Relaxed structures from a DFT study of CH3CH2C(O)CCHCHCH adsorbed on Co(0001)

They can include metastable forms and reference structures, such as a clean host or a free molecule. Learned potentials proposed many of the starting structures, and made any amorphous part.

A slab (C7Co64H8O, net moment 102 μB), relaxed in rev-vdW-DF2 with the first 32 atoms held:
80
Lattice="9.913 0 0 -4.9565 8.5849 0 0 0 25" pbc="T T F"
Co 0 1.431 6
Co 2.478 1.431 6
Co 4.957 1.431 6
Co 7.435 1.431 6
Co -1.239 3.577 6
Co 1.239 3.577 6
Co 3.717 3.577 6
Co 6.196 3.577 6
Co -2.478 5.723 6
Co 0 5.723 6
Co 2.478 5.723 6
Co 4.957 5.723 6
Co -3.717 7.87 6
Co -1.239 7.87 6
Co 1.239 7.87 6
Co 3.717 7.87 6
Co 1.239 0.715 8.001
Co 3.717 0.715 8.001
Co 6.196 0.715 8.001
Co 8.674 0.715 8.001
Co 0 2.862 8.001
Co 2.478 2.862 8.001
Co 4.957 2.862 8.001
Co 7.435 2.862 8.001
Co -1.239 5.008 8.001
Co 1.239 5.008 8.001
Co 3.717 5.008 8.001
Co 6.196 5.008 8.001
Co -2.478 7.154 8.001
Co 0 7.154 8.001
Co 2.478 7.154 8.001
Co 4.957 7.154 8.001
Co -0.001 1.431 10.03
Co 2.481 1.424 10.026
Co 4.948 1.421 10.028
Co 7.439 1.42 10.02
Co -1.24 3.589 10.032
Co 1.241 3.571 10.027
Co 3.72 3.591 10.043
Co 6.195 3.565 9.998
Co -2.462 5.737 10.043
Co 2.498 5.717 10.045
Co -1.247 7.859 10.04
Co 1.229 7.861 10.022
Co 3.721 7.861 10.033
Co -0.006 5.718 10.053
Co 4.964 5.724 10.062
Co -3.725 7.862 10.051
Co 4.965 2.84 11.942
Co 7.448 2.83 11.945
Co 2.436 7.173 11.945
Co 1.217 0.745 11.963
Co 3.723 0.732 11.995
Co 6.216 0.724 11.95
Co 8.677 0.72 11.964
Co 0.005 2.869 11.971
Co 2.487 2.869 11.952
Co 6.241 4.902 11.96
Co 1.259 4.989 11.955
Co 0.036 7.136 12.026
Co 4.917 7.209 12.039
Co -1.207 4.979 12.081
Co 3.709 5.017 12.066
Co -2.556 7.218 12.132
C -1.211 7.88 13.368
C -2.771 5.87 13.486
O 4.739 5.96 13.598
H 3.818 0.289 13.903
C 5.892 5.329 13.951
C -1.455 5.575 14.047
C -0.609 6.743 14.024
H 4.494 2.848 14.361
H 0.23 6.834 14.724
H -1.276 4.777 14.777
H 6.7 3.758 15.149
C 5.806 4.402 15.139
C 4.546 3.549 15.216
H 3.635 4.163 15.192
H 5.869 5.043 16.041
H 4.543 2.948 16.137

A slab (C7Co64H8O, net moment 101.9 μB), relaxed in rev-vdW-DF2 with the first 32 atoms held:
80
Lattice="9.913 0 0 -4.9565 8.5849 0 0 0 25" pbc="T T F"
Co 0 1.431 6
Co 2.478 1.431 6
Co 4.957 1.431 6
Co 7.435 1.431 6
Co -1.239 3.577 6
Co 1.239 3.577 6
Co 3.717 3.577 6
Co 6.196 3.577 6
Co -2.478 5.723 6
Co 0 5.723 6
Co 2.478 5.723 6
Co 4.957 5.723 6
Co -3.717 7.87 6
Co -1.239 7.87 6
Co 1.239 7.87 6
Co 3.717 7.87 6
Co 1.239 0.715 8.001
Co 3.717 0.715 8.001
Co 6.196 0.715 8.001
Co 8.674 0.715 8.001
Co 0 2.862 8.001
Co 2.478 2.862 8.001
Co 4.957 2.862 8.001
Co 7.435 2.862 8.001
Co -1.239 5.008 8.001
Co 1.239 5.008 8.001
Co 3.717 5.008 8.001
Co 6.196 5.008 8.001
Co -2.478 7.154 8.001
Co 0 7.154 8.001
Co 2.478 7.154 8.001
Co 4.957 7.154 8.001
Co 2.497 1.447 10.04
Co 7.453 1.424 10.045
Co -1.237 3.57 10.033
Co 1.231 3.57 10.05
Co 3.709 3.568 10.042
Co 6.185 3.569 10.023
Co -2.475 5.713 10.02
Co -0.001 5.724 10.03
Co 2.481 5.717 10.03
Co 4.946 5.713 10.031
Co -3.719 7.856 9.992
Co -1.24 7.883 10.033
Co 1.241 7.863 10.029
Co 3.72 7.883 10.044
Co 0.005 1.432 10.058
Co 4.951 1.425 10.051
Co 1.285 0.613 11.947
Co 7.39 2.881 11.943
Co -2.466 7.124 11.942
Co 4.965 7.133 11.941
Co 6.214 0.696 11.954
Co 4.989 2.842 12.025
Co -0.044 2.917 12.035
Co -1.238 5.014 11.963
Co 1.216 5.038 11.964
Co 3.724 5.024 12.005
Co 6.214 5.017 11.953
Co 0.006 7.162 11.972
Co 2.49 7.161 11.962
Co 3.749 0.686 12.085
Co 8.662 0.722 12.069
Co 2.395 2.925 12.135
C 3.745 3.574 13.371
C 2.159 1.58 13.49
O -0.246 1.666 13.582
C 0.907 1.013 13.914
H 3.824 4.564 13.914
C 4.334 2.425 14.023
C 3.469 1.27 14.053
H 5.178 2.502 14.717
H 3.635 0.47 14.784
H 4.85 7.966 14.825
C 0.77 0.018 15.036
H -3.306 7.941 15.051
C 0.596 0.728 16.386
H -0.288 1.379 16.368
H 1.474 1.35 16.619
H -4.486 8.581 17.196

A slab (C7Co64H8O, net moment 102 μB), relaxed in rev-vdW-DF2 with the first 32 atoms held:
80
Lattice="9.913 0 0 -4.9565 8.5849 0 0 0 25" pbc="T T F"
Co 0 1.431 6
Co 2.478 1.431 6
Co 4.957 1.431 6
Co 7.435 1.431 6
Co -1.239 3.577 6
Co 1.239 3.577 6
Co 3.717 3.577 6
Co 6.196 3.577 6
Co -2.478 5.723 6
Co 0 5.723 6
Co 2.478 5.723 6
Co 4.957 5.723 6
Co -3.717 7.87 6
Co -1.239 7.87 6
Co 1.239 7.87 6
Co 3.717 7.87 6
Co 1.239 0.715 8.001
Co 3.717 0.715 8.001
Co 6.196 0.715 8.001
Co 8.674 0.715 8.001
Co 0 2.862 8.001
Co 2.478 2.862 8.001
Co 4.957 2.862 8.001
Co 7.435 2.862 8.001
Co -1.239 5.008 8.001
Co 1.239 5.008 8.001
Co 3.717 5.008 8.001
Co 6.196 5.008 8.001
Co -2.478 7.154 8.001
Co 0 7.154 8.001
Co 2.478 7.154 8.001
Co 4.957 7.154 8.001
Co 0.012 1.424 10.04
Co 2.48 1.42 10.017
Co 4.962 1.446 10.045
Co 7.44 1.429 10.023
Co -1.238 3.579 10.012
Co 1.243 3.583 10.02
Co 6.188 3.573 10.036
Co -2.474 5.74 10.021
Co 0.011 5.73 10.027
Co 2.491 5.725 10.03
Co 4.946 5.723 10.047
Co -1.25 7.871 10.037
Co 1.236 7.872 10.022
Co 3.717 7.869 10.029
Co 3.723 3.579 10.06
Co -3.726 7.853 10.081
Co 2.436 2.839 11.943
Co 7.46 2.853 11.941
Co -1.193 5 11.945
Co 1.271 0.745 12.038
Co 3.739 0.728 11.957
Co 6.199 0.709 11.954
Co 8.672 0.724 11.983
Co 0.003 2.891 11.953
Co 1.247 5.006 11.964
Co 6.302 5.002 11.955
Co 2.454 7.138 11.959
Co 0.005 7.154 11.967
Co 4.948 2.855 12.057
Co 3.667 4.989 12.052
Co -2.428 7.154 12.073
Co 4.865 7.148 12.155
C -0.009 0.058 13.395
C 5.983 6.329 13.485
O 4.737 4.284 13.604
H 9.071 0.626 13.906
C 1.274 0.054 14.05
C 5.841 4.982 13.967
C -3.037 7.348 14.04
H 7.291 2.536 14.336
H 1.581 0.827 14.763
H -2.241 7.125 14.76
C 6.624 4.447 15.14
H -2.287 4.904 15.129
H 5.753 2.445 15.222
C 6.739 2.93 15.211
H 7.293 2.627 16.112
H 6.118 4.821 16.052

A slab (C7Co64H8O, net moment 102 μB), relaxed in rev-vdW-DF2 with the first 32 atoms held:
80
Lattice="9.913 0 0 -4.9565 8.5849 0 0 0 25" pbc="T T F"
Co 0 1.431 6
Co 2.478 1.431 6
Co 4.957 1.431 6
Co 7.435 1.431 6
Co -1.239 3.577 6
Co 1.239 3.577 6
Co 3.717 3.577 6
Co 6.196 3.577 6
Co -2.478 5.723 6
Co 0 5.723 6
Co 2.478 5.723 6
Co 4.957 5.723 6
Co -3.717 7.87 6
Co -1.239 7.87 6
Co 1.239 7.87 6
Co 3.717 7.87 6
Co 1.239 0.715 8.001
Co 3.717 0.715 8.001
Co 6.196 0.715 8.001
Co 8.674 0.715 8.001
Co 0 2.862 8.001
Co 2.478 2.862 8.001
Co 4.957 2.862 8.001
Co 7.435 2.862 8.001
Co -1.239 5.008 8.001
Co 1.239 5.008 8.001
Co 3.717 5.008 8.001
Co 6.196 5.008 8.001
Co -2.478 7.154 8.001
Co 0 7.154 8.001
Co 2.478 7.154 8.001
Co 4.957 7.154 8.001
Co -0.009 1.423 10.022
Co 2.483 1.422 10.034
Co 7.427 1.42 10.039
Co -1.247 3.568 10.028
Co 1.244 3.567 10.02
Co 3.717 3.578 10.03
Co 6.198 3.57 10.025
Co -2.475 5.738 10.043
Co 0 5.711 9.998
Co 2.478 5.735 10.032
Co 4.958 5.718 10.027
Co -3.698 7.863 10.045
Co 1.255 7.884 10.043
Co 4.949 1.423 10.051
Co -1.231 7.87 10.062
Co 3.712 7.864 10.053
Co 1.198 0.734 11.945
Co 0.021 2.87 11.95
Co -1.23 4.987 11.942
Co 1.254 4.976 11.945
Co 8.71 0.698 12.026
Co 3.678 0.77 12.039
Co 2.482 2.866 11.964
Co 4.935 2.892 11.963
Co 7.441 2.879 11.994
Co 3.723 5.016 11.971
Co 6.204 5.016 11.952
Co 0.046 7.049 11.961
Co 4.977 7.136 11.955
Co 6.119 0.78 12.132
Co 2.511 7.125 12.081
Co -2.486 7.163 12.066
C 7.464 1.444 13.367
C 0.951 8.017 13.486
O -1.452 8.104 13.598
H 7.536 2.44 13.9
C 8.068 0.309 14.025
C -0.297 7.474 13.953
C 2.268 7.724 14.047
H -1.679 4.985 14.359
H 8.906 0.403 14.725
H 2.448 6.926 14.777
C -0.383 6.551 15.143
C -1.635 5.685 15.215
H 0.517 5.916 15.159
H -2.551 6.291 15.19
H -0.33 7.194 16.043
H -1.634 5.084 16.136

A slab (C7Co64H8O, net moment 102.3 μB), relaxed in rev-vdW-DF2 with the first 32 atoms held:
80
Lattice="9.913 0 0 -4.9565 8.5849 0 0 0 25" pbc="T T F"
Co 0 1.431 6
Co 2.478 1.431 6
Co 4.957 1.431 6
Co 7.435 1.431 6
Co -1.239 3.577 6
Co 1.239 3.577 6
Co 3.717 3.577 6
Co 6.196 3.577 6
Co -2.478 5.723 6
Co 0 5.723 6
Co 2.478 5.723 6
Co 4.957 5.723 6
Co -3.717 7.87 6
Co -1.239 7.87 6
Co 1.239 7.87 6
Co 3.717 7.87 6
Co 1.239 0.715 8.001
Co 3.717 0.715 8.001
Co 6.196 0.715 8.001
Co 8.674 0.715 8.001
Co 0 2.862 8.001
Co 2.478 2.862 8.001
Co 4.957 2.862 8.001
Co 7.435 2.862 8.001
Co -1.239 5.008 8.001
Co 1.239 5.008 8.001
Co 3.717 5.008 8.001
Co 6.196 5.008 8.001
Co -2.478 7.154 8.001
Co 0 7.154 8.001
Co 2.478 7.154 8.001
Co 4.957 7.154 8.001
Co -0.015 1.427 10.041
Co 2.483 1.428 10.011
Co 4.965 1.426 10.027
Co -1.234 3.569 10.044
Co 1.241 3.573 10.029
Co 3.729 3.576 10.02
Co 6.214 3.559 10.027
Co -2.472 5.738 10.046
Co 0.004 5.717 10.029
Co 2.486 5.721 10.023
Co 4.965 5.725 10.021
Co -1.245 7.863 10.038
Co 1.241 7.866 10.022
Co 3.73 7.869 10.046
Co 7.452 1.427 10.06
Co -3.711 7.882 10.075
Co 3.725 0.723 11.949
Co 6.178 4.952 11.926
Co 6.169 0.688 11.969
Co 1.288 0.863 12.045
Co 4.959 2.845 11.963
Co 2.518 2.889 11.959
Co -1.239 5.033 11.986
Co 1.265 5.018 11.959
Co 3.714 4.998 11.954
Co 2.45 7.139 11.958
Co 4.917 7.077 12.011
Co -0.016 7.157 11.956
Co 8.617 0.63 12.07
Co 7.405 2.828 12.056
Co 0.079 2.893 12.063
Co -2.49 7.145 12.058
C -1.19 3.627 13.336
C 0.003 0.898 13.498
O -3.788 7.351 13.578
H -1.283 4.658 13.824
C 1.114 0.088 13.93
C 8.711 1.271 14.146
C 8.085 2.568 14.056
H 2.617 2.45 14.616
H 7.302 2.793 14.792
H 8.335 0.595 14.926
H -2.002 8.56 14.98
C 1.963 0.438 15.127
C 2.099 1.924 15.435
H 1.12 2.406 15.571
H -3.45 8.499 15.991
H 2.685 2.071 16.355
